Relaxed surfaces of Lu2BiNiB3C3 (R3)

Miller indices refer to the conventional cell with roughly a = 4.7 Å, c = 23.0 Å. A slab's termination, or an adsorbate's site, needn't be the most stable one. Unless it was free, the lattice is the bulk crystal's, which may come from another functional.

A (0001) slab (6 B, 2 Bi, 6 C, 4 Lu and 2 Ni atoms), relaxed in r2SCAN with the first 10 atoms held:
20
Lattice="4.6694 0 0 -2.3347 4.0439 0 0 0 28.7013" pbc="T T F"
C 1.567 0.019 11.421
B 0.738 1.349 11.409
C 3.87 1.348 11.421
B -1.536 2.73 11.409
C 1.567 2.677 11.421
B 0.798 4.009 11.409
Lu 2.335 1.348 13.374
Bi 0 2.696 15.327
Ni 2.335 1.348 15.96
Lu 0 0 17.101
Bi 0 0 7.575
Ni 0 2.696 7.917
Lu 2.335 1.348 9.349
B 3.072 0 19.134
B 0.799 1.383 19.134
B -1.536 2.66 19.134
C 1.533 0 19.158
C -0.767 1.327 19.158
C 1.569 2.716 19.158
Lu 0 0 21.061

A (01-18) slab (30 B, 10 Bi, 30 C, 20 Lu and 10 Ni atoms), relaxed in r2SCAN with the first 40 atoms held:
100
Lattice="9.3389 0 0 0 13.2546 0 0 0 27.048" pbc="T T F"
Lu 2.335 7.749 11.487
Lu 7.004 7.749 11.487
B 0.798 11.086 11.579
C 3.902 11.136 11.557
B 5.467 11.086 11.579
C 8.571 11.136 11.557
Ni 2.335 4.893 12.126
Ni 7.004 4.893 12.126
B 3.134 10.045 12.323
B 7.803 10.045 12.323
Lu 0 0.099 12.374
Lu 4.669 0.099 12.374
C 1.567 10.009 12.363
C 6.237 10.009 12.363
B 0.738 8.921 13.126
C 3.87 8.928 13.136
B 5.408 8.921 13.126
C 8.539 8.928 13.136
Bi 2.335 2.331 13.179
Bi 7.004 2.331 13.179
Lu 0 4.459 13.839
Lu 4.669 4.459 13.839
C 1.567 7.846 13.909
B 3.132 7.796 13.93
C 6.237 7.846 13.909
B 7.802 7.796 13.93
Ni 0 1.603 14.478
Ni 4.669 1.603 14.478
C 3.902 6.719 14.714
C 8.572 6.719 14.714
B 0.799 6.755 14.674
B 5.468 6.755 14.674
Lu 2.335 10.064 14.725
Lu 7.004 10.064 14.725
C 1.535 5.638 15.487
B 3.073 5.631 15.477
C 6.204 5.638 15.487
B 7.743 5.631 15.477
Bi 0 12.296 15.53
Bi 4.669 12.296 15.53
B 7.487 2.959 7.623
C 6.237 3.567 7.855
C 8.512 2.1 8.14
Lu 4.396 4.61 8.125
Bi 2.36 8.581 8.443
B 0.517 1.753 8.467
B 5.376 2.338 8.532
Bi 6.978 8.628 8.462
C 3.848 2.545 8.824
B 7.695 0.948 9.015
C 1.598 1.133 9.156
B 3.159 1.173 9.195
C 6.189 1.168 9.179
Lu 9.319 10.61 9.307
Lu 4.673 10.696 9.295
Ni 4.668 7.866 9.506
Ni 9.332 7.933 9.503
C 8.537 13.168 9.82
B 5.446 0.027 9.896
B 0.751 13.222 9.857
C 3.893 13.229 9.872
Lu 7.177 3.292 10.129
Lu 2.116 3.24 10.185
C 1.523 12.172 10.717
B 3.069 12.186 10.69
C 6.194 12.172 10.731
B 7.734 12.159 10.697
Bi 0.006 5.558 10.823
Bi 4.689 5.612 10.951
Lu 2.341 1.141 16.176
Lu 7.032 1.203 16.2
B 0.782 4.541 16.326
B 5.462 4.507 16.307
C 3.89 4.562 16.295
C 8.565 4.628 16.377
Ni 2.375 11.588 16.814
Ni 7.053 11.63 16.82
C 1.547 3.373 17.025
B 3.123 3.441 17.017
Lu 4.659 6.863 16.995
Lu 9.33 6.94 16.993
C 6.225 3.44 17.101
B 7.757 3.57 17.186
Ni 0.205 10.592 17.458
B 0.707 2.268 17.797
C 3.866 2.363 17.947
C 8.542 2.415 17.962
B 5.412 2.468 17.952
Bi 7.23 9.169 17.985
Bi 2.278 9.013 18.082
Lu 4.714 11.158 18.277
C 1.546 1.245 18.647
B 3.125 1.149 18.663
B 7.539 1.728 18.714
C 6.187 1.297 18.823
Ni 4.779 8.708 18.81
Lu 1.645 12.368 19.148
B 5.084 0.472 19.253
Lu 2.204 3.434 19.271
C 3.821 13.094 19.357

A (1 0 -1 10) slab (18 B, 6 Bi, 18 C, 12 Lu and 6 Ni atoms), relaxed in r2SCAN with the first 22 atoms held:
60
Lattice="4.6694 0 0 0 15.5272 0 0 0 27.0455" pbc="T T F"
Ni 2.335 11.819 11.397
Lu 0 7.025 11.634
C 1.567 3.699 11.983
B 3.132 3.739 12.02
B 0.799 4.85 12.655
C 3.902 4.901 12.671
Lu 2.335 1.539 13.082
B 3.073 6.049 13.34
C 1.535 6.055 13.331
Bi 2.335 13.845 13.285
Ni 0 15.329 13.404
Lu 2.335 10.536 13.642
B 0.798 7.25 14.027
C 3.902 7.209 13.99
C 1.567 8.412 14.678
B 3.134 8.36 14.662
Lu 0 5.049 15.09
Bi 0 1.828 15.292
B 0.738 9.559 15.347
C 3.87 9.566 15.338
Ni 2.335 3.313 15.411
Lu 0 14.046 15.649
Lu 0.154 0.081 7.718
C 1.627 11.943 8.235
B 2.906 12.537 8.272
C 3.995 13.459 8.581
B 0.877 13.26 8.654
Bi 2.251 6.88 9.238
Lu 2.125 9.99 9.252
C 1.587 14.552 9.289
B 3.129 14.607 9.291
Ni 4.533 8.458 9.518
Lu 2.342 3.746 9.723
C 3.951 0.218 9.945
B 0.847 0.228 10.02
C 1.597 1.445 10.568
B 3.155 1.406 10.554
Lu 0.005 13.555 11.095
C 3.882 2.606 11.224
B 0.754 2.57 11.269
Bi 4.588 10.353 11.377
C 1.573 10.72 15.97
B 3.135 10.748 16.026
B 0.821 11.885 16.598
C 3.912 11.927 16.644
Lu 2.352 8.461 17.092
Bi 2.323 5.258 17.37
C 1.544 13.024 17.38
B 3.083 13.045 17.404
Ni 4.65 6.585 17.684
Lu 2.03 2.18 17.861
B 0.794 14.18 18.109
C 3.901 14.166 18.104
B 3.139 15.453 18.606
C 1.583 15.421 18.671
C 3.859 1.366 18.841
Lu 0.001 11.669 18.865
B 0.392 0.661 19.013
Bi 0.027 8.57 19.446
Ni 2.368 9.678 19.438

A (10-17) slab (15 B, 5 Bi, 15 C, 10 Lu and 5 Ni atoms), relaxed in r2SCAN with the first 16 atoms held:
50
Lattice="4.6694 0 0 -2.3347 12.1831 0 0 0 27.1983" pbc="T T F"
C 1.535 7.82 11.895
B 3.073 7.812 11.904
C -0.768 8.85 12.736
B 0.798 8.884 12.779
Lu 0 0.005 12.94
Bi 0 3.328 13.133
Ni 2.335 4.772 13.496
Lu 0 6.538 13.465
B -1.536 9.874 13.588
C 1.567 9.923 13.613
B 0.738 10.944 14.462
C -0.8 10.952 14.454
B -1.537 12.016 15.337
C 1.567 11.982 15.294
Lu 2.335 3.137 15.498
Bi 2.335 6.46 15.692
C 3.935 2.346 7.84
B 0.548 2.936 7.931
Lu 2.436 6.206 7.99
Bi 2.229 9.338 7.982
C 1.637 3.825 8.324
B 3.184 3.627 8.375
Lu 4.409 0.246 8.507
Ni -0.177 10.861 8.518
C -0.763 4.792 9.202
B 0.778 4.82 9.234
C 1.601 5.773 10.14
B 3.172 5.77 10.215
Lu -0.016 9.091 10.358
Bi 2.192 0.232 10.659
Lu 2.3 3.436 10.848
Ni -0.12 1.67 10.897
B 0.813 6.764 11.03
C -0.748 6.785 11.063
B 3.147 0.846 16.096
C 1.571 0.886 16.146
Lu 2.339 9.657 16.057
Ni 0.01 7.761 16.214
C 3.87 1.855 17.038
B 0.736 1.867 17.071
C 1.553 2.829 17.975
B 3.118 2.854 17.969
Lu 2.316 0.322 18.312
Lu -0.354 6.293 18.387
Bi 0.016 9.405 18.44
Ni 2.354 10.465 18.557
B 0.789 3.989 18.723
C 3.899 3.94 18.784
C 1.504 5.367 19.213
B 2.695 4.623 19.257
